Relaxed structures: Fm-3m BaTe(100) on Ia-3 Sc2O3(100)

4 cells of BaTe(100) on 1 of Sc2O3(100), with [01-1] along [001]; the film is strained by −0.9% and −0.9% in the plane and +0.5% along its normal. The learned potential PET-MAD placed the film on the substrate, for up to three pairs of terminations. DFT then relaxed up to 6 Å on each side of the interface, with the rest of the substrate held and the rest of the film rigid, and the same atoms of each slab alone.

The interface (24 Ba, 96 O, 64 Sc and 24 Te atoms), relaxed in r2SCAN+rVV10:
208
Lattice="9.8413 0 0 0 9.8413 0 0 0 53.76" pbc="T T F"
O 8.388 6.138 6.627
Sc 4.569 7.184 7.818
Sc 9.37 7.322 7.79
Sc 7.641 4.934 8.005
Sc 2.415 0.118 8.146
O 1.343 8.156 8.339
O 3.66 1.528 8.633
O 6.145 6.564 8.609
O 8.879 3.501 8.695
O 3.496 5.941 8.728
O 6.584 0.968 8.825
O 3.908 8.7 8.843
O 8.446 8.693 8.789
O 6.215 3.91 9.087
O 1.175 1.056 9.244
O 8.749 6.106 9.284
Sc 5.095 0.454 9.838
Sc 7.415 2.397 9.799
Sc 5.031 5.153 10.03
Sc 2.434 7.289 10.019
Sc 2.573 2.319 10.128
Sc 7.355 7.495 10.091
Sc 9.763 9.535 10.079
Sc 9.694 4.529 10.188
O 1.097 6.072 10.942
O 8.801 1.177 11.004
O 3.891 3.724 10.972
O 5.934 8.697 10.971
O 1.532 8.728 11.25
O 3.427 1.044 11.339
O 1.197 3.401 11.3
O 6.449 6.015 11.322
O 6.106 1.559 11.4
O 8.313 3.835 11.385
O 3.746 6.428 11.393
O 8.649 8.365 11.484
Sc 7.33 0.061 12.134
Sc 2.495 4.914 12.121
Sc 4.619 2.433 12.485
Sc 9.478 2.442 12.487
Sc 0.35 7.385 12.484
Sc 5.262 7.389 12.466
Sc 7.369 4.925 12.844
Sc 2.473 9.826 12.821
O 1.17 1.522 13.538
O 6.091 3.399 13.538
O 8.671 6.442 13.538
O 3.75 8.32 13.538
O 8.32 1.066 13.642
O 3.399 3.855 13.642
O 1.522 5.987 13.642
O 6.442 8.775 13.642
O 3.855 1.17 13.993
O 8.775 3.75 13.993
O 5.987 6.091 13.993
O 1.066 8.671 13.993
Sc 0 0.351 14.932
Sc 2.46 2.46 14.932
Sc 7.381 2.46 14.932
Sc 4.921 4.57 14.932
Sc 0 5.272 14.932
Sc 2.46 7.381 14.932
Sc 7.381 7.381 14.932
Sc 4.921 9.49 14.932
O 5.987 1.17 15.871
O 1.066 3.75 15.871
O 3.855 6.091 15.871
O 8.775 8.671 15.871
O 1.522 1.066 16.222
O 6.442 3.855 16.222
O 8.32 5.987 16.222
O 3.399 8.775 16.222
O 8.671 1.522 16.326
O 3.75 3.399 16.326
O 1.17 6.442 16.326
O 6.091 8.32 16.326
Sc 7.381 0 17.041
Sc 2.46 4.921 17.041
Sc 0.351 2.46 17.392
Sc 5.272 2.46 17.392
Sc 4.57 7.381 17.392
Sc 9.49 7.381 17.392
Sc 2.46 0 17.743
Sc 7.381 4.921 17.743
O 3.75 1.522 18.458
O 8.671 3.399 18.458
O 6.091 6.442 18.458
O 1.17 8.32 18.458
O 6.442 1.066 18.562
O 1.522 3.855 18.562
O 3.399 5.987 18.562
O 8.32 8.775 18.562
O 1.066 1.17 18.914
O 5.987 3.75 18.914
O 8.775 6.091 18.914
O 3.855 8.671 18.914
Sc 4.921 0.351 19.853
Sc 2.46 2.46 19.853
Sc 7.381 2.46 19.853
Sc 0 4.57 19.853
Sc 4.921 5.272 19.853
Sc 2.46 7.381 19.853
Sc 7.381 7.381 19.853
Sc 0 9.49 19.853
O 8.775 1.17 20.791
O 3.855 3.75 20.791
O 1.066 6.091 20.791
O 5.987 8.671 20.791
O 3.399 1.066 21.143
O 8.32 3.855 21.143
O 6.442 5.987 21.143
O 1.522 8.775 21.143
O 6.091 1.522 21.247
O 1.17 3.399 21.247
O 3.75 6.442 21.247
O 8.671 8.32 21.247
Sc 2.478 4.913 21.944
Sc 7.37 0.015 21.952
Sc 9.505 2.448 22.288
Sc 4.587 2.471 22.311
Sc 0.348 7.386 22.313
Sc 5.233 7.4 22.315
Sc 7.36 4.942 22.672
Sc 2.483 9.806 22.652
O 1.201 1.492 23.286
O 6.095 3.447 23.324
O 1.544 5.984 23.424
O 3.731 8.284 23.404
O 8.308 1.084 23.471
O 3.416 3.859 23.505
O 8.652 6.443 23.545
O 6.417 8.801 23.481
O 3.914 1.153 23.795
O 8.781 3.756 23.785
O 1.037 8.638 23.79
O 5.932 6.145 23.852
Sc 0.16 5.222 24.614
Sc 0.019 0.285 24.684
Sc 2.531 2.373 24.727
Sc 7.4 2.538 24.689
Sc 7.286 7.55 24.745
Sc 4.835 4.705 24.815
Sc 2.406 7.396 24.939
Sc 4.795 9.448 24.865
O 1.122 3.659 25.575
O 8.634 8.792 25.644
O 1.535 0.984 25.844
O 6.008 1.249 25.77
O 6.462 3.97 25.907
O 3.606 5.942 25.867
O 3.338 8.788 25.991
O 0.947 6.305 26.091
O 8.641 1.673 26.223
O 6.109 8.37 26.216
O 3.774 3.253 26.356
Sc 7.359 0.065 26.682
Sc 2.126 4.868 26.881
Sc 0.587 2.125 27.021
Sc 5.523 2.788 27.065
Ba 4.164 7.875 28.078
O 1.324 3.498 28.222
Te 6.283 0.77 29.334
Te 6.111 5.08 29.297
Te 0.975 0.404 29.506
Ba 8.682 7.693 29.542
Ba 3.252 2.978 29.8
Ba 9.011 3.358 29.837
Te 1.694 6.062 29.898
Ba 6.06 5.466 33.023
Te 8.539 7.887 33.004
Ba 1.223 0.446 33.074
Ba 6.158 0.567 33.081
Te 3.636 2.968 33.167
Te 8.659 3.057 33.163
Ba 1.313 5.587 33.21
Te 3.778 8.005 33.194
Te 1.23 0.557 36.631
Te 6.15 0.557 36.631
Ba 3.69 3.017 36.631
Ba 8.611 3.017 36.631
Te 1.23 5.478 36.631
Te 6.15 5.478 36.631
Ba 3.69 7.938 36.631
Ba 8.611 7.938 36.631
Ba 1.23 0.557 40.158
Ba 6.15 0.557 40.158
Te 3.69 3.017 40.158
Te 8.611 3.017 40.158
Ba 1.23 5.478 40.158
Ba 6.15 5.478 40.158
Te 3.69 7.938 40.158
Te 8.611 7.938 40.158
Te 1.234 0.564 43.665
Te 6.155 0.564 43.665
Ba 3.696 3.023 43.686
Ba 8.616 3.023 43.686
Te 1.234 5.484 43.665
Te 6.155 5.484 43.665
Ba 3.696 7.943 43.686
Ba 8.616 7.943 43.686
Ba 1.236 0.56 47.094
Ba 6.157 0.56 47.094
Ba 1.236 5.481 47.094
Ba 6.157 5.481 47.094
Te 3.695 3.023 47.174
Te 8.616 3.023 47.174
Te 3.695 7.943 47.174
Te 8.616 7.943 47.174

The strained slab of Fm-3m BaTe(100) alone (24 Ba and 24 Te atoms), relaxed in r2SCAN+rVV10:
48
Lattice="9.8413 0 0 0 9.8413 0 0 0 30.72" pbc="T T F"
Te 1.218 0.557 6.582
Te 6.139 0.557 6.582
Te 1.218 5.478 6.582
Te 6.139 5.478 6.582
Ba 3.68 3.015 6.661
Ba 8.6 3.015 6.661
Ba 3.68 7.936 6.661
Ba 8.6 7.936 6.661
Ba 1.216 0.555 10.068
Ba 6.136 0.555 10.068
Te 3.675 3.017 10.09
Te 8.596 3.017 10.09
Ba 1.216 5.476 10.068
Ba 6.136 5.476 10.068
Te 3.675 7.938 10.09
Te 8.596 7.938 10.09
Te 1.213 0.552 13.596
Te 6.134 0.552 13.596
Ba 3.673 3.012 13.596
Ba 8.594 3.012 13.596
Te 1.213 5.472 13.596
Te 6.134 5.472 13.596
Ba 3.673 7.933 13.596
Ba 8.594 7.933 13.596
Ba 1.213 0.552 17.123
Ba 6.134 0.552 17.123
Te 3.673 3.012 17.123
Te 8.594 3.012 17.123
Ba 1.213 5.472 17.123
Ba 6.134 5.472 17.123
Te 3.673 7.933 17.123
Te 8.594 7.933 17.123
Te 1.217 0.558 20.629
Te 6.138 0.558 20.629
Te 1.217 5.479 20.629
Te 6.138 5.479 20.629
Ba 3.679 3.017 20.651
Ba 8.6 3.017 20.651
Ba 3.679 7.938 20.651
Ba 8.6 7.938 20.651
Ba 1.219 0.555 24.059
Ba 6.14 0.555 24.059
Te 3.679 3.017 24.138
Te 8.599 3.017 24.138
Ba 1.219 5.476 24.059
Ba 6.14 5.476 24.059
Te 3.679 7.938 24.138
Te 8.599 7.938 24.138

The interface (24 Ba, 96 O, 64 Sc and 24 Te atoms), relaxed in r2SCAN+rVV10:
208
Lattice="9.8413 0 0 0 9.8413 0 0 0 56" pbc="T T F"
O 6.272 3.726 7.391
O 8.486 6.121 7.389
Sc 5.436 2.523 8.549
Sc 7.379 4.925 8.506
Sc 9.33 7.316 8.553
Sc 2.461 0.001 8.959
O 3.631 1.706 9.238
O 1.294 8.139 9.236
O 6.395 1.089 9.539
O 8.736 3.509 9.545
O 6.023 6.335 9.544
O 8.369 8.752 9.54
O 1.22 0.989 10.045
O 3.703 8.853 10.046
O 6.046 3.674 10.061
O 8.712 6.167 10.061
Sc 7.507 2.391 10.712
Sc 7.256 7.45 10.713
Sc 5.036 0.363 10.817
Sc 9.727 9.479 10.818
Sc 2.496 2.328 10.911
Sc 9.573 4.614 10.932
Sc 5.191 5.227 10.933
Sc 2.428 7.515 10.913
O 3.816 3.744 11.737
O 1.106 6.099 11.737
O 8.817 1.152 11.796
O 5.946 8.691 11.796
O 1.144 3.413 12.047
O 3.778 6.429 12.047
O 3.425 1.072 12.118
O 1.496 8.77 12.118
O 6.117 1.499 12.247
O 8.262 3.804 12.199
O 6.502 6.04 12.198
O 8.647 8.345 12.246
Sc 7.38 0 12.95
Sc 2.46 4.919 12.864
Sc 9.483 2.446 13.28
Sc 4.604 2.463 13.275
Sc 0.318 7.379 13.275
Sc 5.28 7.397 13.28
Sc 2.46 0 13.649
Sc 7.38 4.921 13.681
O 1.17 1.522 14.34
O 6.091 3.399 14.34
O 8.671 6.442 14.34
O 3.75 8.32 14.34
O 8.32 1.066 14.444
O 3.399 3.855 14.444
O 1.522 5.987 14.444
O 6.442 8.775 14.444
O 3.855 1.17 14.796
O 8.775 3.75 14.796
O 5.987 6.091 14.796
O 1.066 8.671 14.796
Sc 0 0.351 15.734
Sc 2.46 2.46 15.734
Sc 7.381 2.46 15.734
Sc 4.921 4.57 15.734
Sc 0 5.272 15.734
Sc 2.46 7.381 15.734
Sc 7.381 7.381 15.734
Sc 4.921 9.49 15.734
O 5.987 1.17 16.673
O 1.066 3.75 16.673
O 3.855 6.091 16.673
O 8.775 8.671 16.673
O 1.522 1.066 17.025
O 6.442 3.855 17.025
O 8.32 5.987 17.025
O 3.399 8.775 17.025
O 8.671 1.522 17.129
O 3.75 3.399 17.129
O 1.17 6.442 17.129
O 6.091 8.32 17.129
Sc 7.381 0 17.844
Sc 2.46 4.921 17.844
Sc 0.351 2.46 18.195
Sc 5.272 2.46 18.195
Sc 4.57 7.381 18.195
Sc 9.49 7.381 18.195
Sc 2.46 0 18.546
Sc 7.381 4.921 18.546
O 3.75 1.522 19.261
O 8.671 3.399 19.261
O 6.091 6.442 19.261
O 1.17 8.32 19.261
O 6.442 1.066 19.365
O 1.522 3.855 19.365
O 3.399 5.987 19.365
O 8.32 8.775 19.365
O 1.066 1.17 19.716
O 5.987 3.75 19.716
O 8.775 6.091 19.716
O 3.855 8.671 19.716
Sc 4.921 0.351 20.655
Sc 2.46 2.46 20.655
Sc 7.381 2.46 20.655
Sc 0 4.57 20.655
Sc 4.921 5.272 20.655
Sc 2.46 7.381 20.655
Sc 7.381 7.381 20.655
Sc 0 9.49 20.655
O 8.775 1.17 21.594
O 3.855 3.75 21.594
O 1.066 6.091 21.594
O 5.987 8.671 21.594
O 3.399 1.066 21.945
O 8.32 3.855 21.945
O 6.442 5.987 21.945
O 1.522 8.775 21.945
O 6.091 1.522 22.049
O 1.17 3.399 22.049
O 3.75 6.442 22.049
O 8.671 8.32 22.049
Sc 2.46 4.921 22.7
Sc 7.381 9.838 22.733
Sc 4.564 2.447 23.115
Sc 9.518 2.457 23.12
Sc 0.356 7.396 23.119
Sc 5.243 7.385 23.121
Sc 7.38 4.915 23.53
Sc 2.466 9.836 23.46
O 1.194 1.507 24.151
O 3.332 3.822 24.198
O 1.587 6.02 24.198
O 3.734 8.33 24.159
O 8.337 1.047 24.251
O 6.053 3.418 24.34
O 8.699 6.417 24.341
O 6.421 8.785 24.271
O 3.905 1.158 24.607
O 8.733 3.722 24.648
O 6.019 6.109 24.644
O 1.033 8.679 24.603
Sc 4.671 4.642 25.443
Sc 0.245 5.202 25.44
Sc 7.393 2.269 25.489
Sc 7.344 7.537 25.502
Sc 0.072 0.35 25.58
Sc 4.859 9.502 25.6
Sc 2.572 2.398 25.666
Sc 2.356 7.433 25.671
O 6.17 0.97 26.443
O 1.106 3.674 26.414
O 3.826 6.169 26.433
O 8.612 8.836 26.378
O 1.493 1.073 26.822
O 3.839 3.517 26.817
O 1.085 6.311 26.818
O 3.43 8.778 26.825
O 8.619 1.684 27.025
O 6.179 8.116 27.12
Sc 7.439 9.807 27.593
Sc 2.466 4.902 27.727
Sc 0.527 2.37 27.887
Sc 4.353 7.497 27.937
O 1.776 3.435 28.964
O 3.092 6.397 28.953
Te 9.434 0.03 30.19
Te 4.815 9.567 30.53
Ba 2.409 2.408 31.023
Ba 2.105 7.188 30.956
Ba 7.09 2.369 31.189
Te 9.483 4.734 31.21
Ba 7.228 7.203 31.186
Te 4.847 4.824 31.287
Ba 4.676 9.655 34.522
Te 7.14 2.25 34.62
Te 2.241 2.271 34.605
Ba 9.619 4.748 34.595
Ba 4.684 4.783 34.627
Te 2.206 7.256 34.587
Te 7.181 7.275 34.619
Ba 9.628 9.706 34.621
Ba 2.231 2.298 38.11
Ba 7.151 2.298 38.11
Te 4.691 4.758 38.11
Te 9.612 4.758 38.11
Ba 2.231 7.219 38.11
Ba 7.151 7.219 38.11
Te 4.691 9.679 38.11
Te 9.612 9.679 38.11
Te 2.231 2.298 41.637
Te 7.151 2.298 41.637
Ba 4.691 4.758 41.637
Ba 9.612 4.758 41.637
Te 2.231 7.219 41.637
Te 7.151 7.219 41.637
Ba 4.691 9.679 41.637
Ba 9.612 9.679 41.637
Te 4.695 4.765 45.144
Te 9.616 4.765 45.144
Te 4.695 9.686 45.144
Te 9.616 9.686 45.144
Ba 2.236 2.303 45.165
Ba 7.157 2.303 45.165
Ba 2.236 7.224 45.165
Ba 7.157 7.224 45.165
Ba 4.697 4.762 48.573
Ba 9.618 4.762 48.573
Ba 4.697 9.682 48.573
Ba 9.618 9.682 48.573
Te 2.236 2.303 48.653
Te 7.157 2.303 48.653
Te 2.236 7.224 48.653
Te 7.157 7.224 48.653
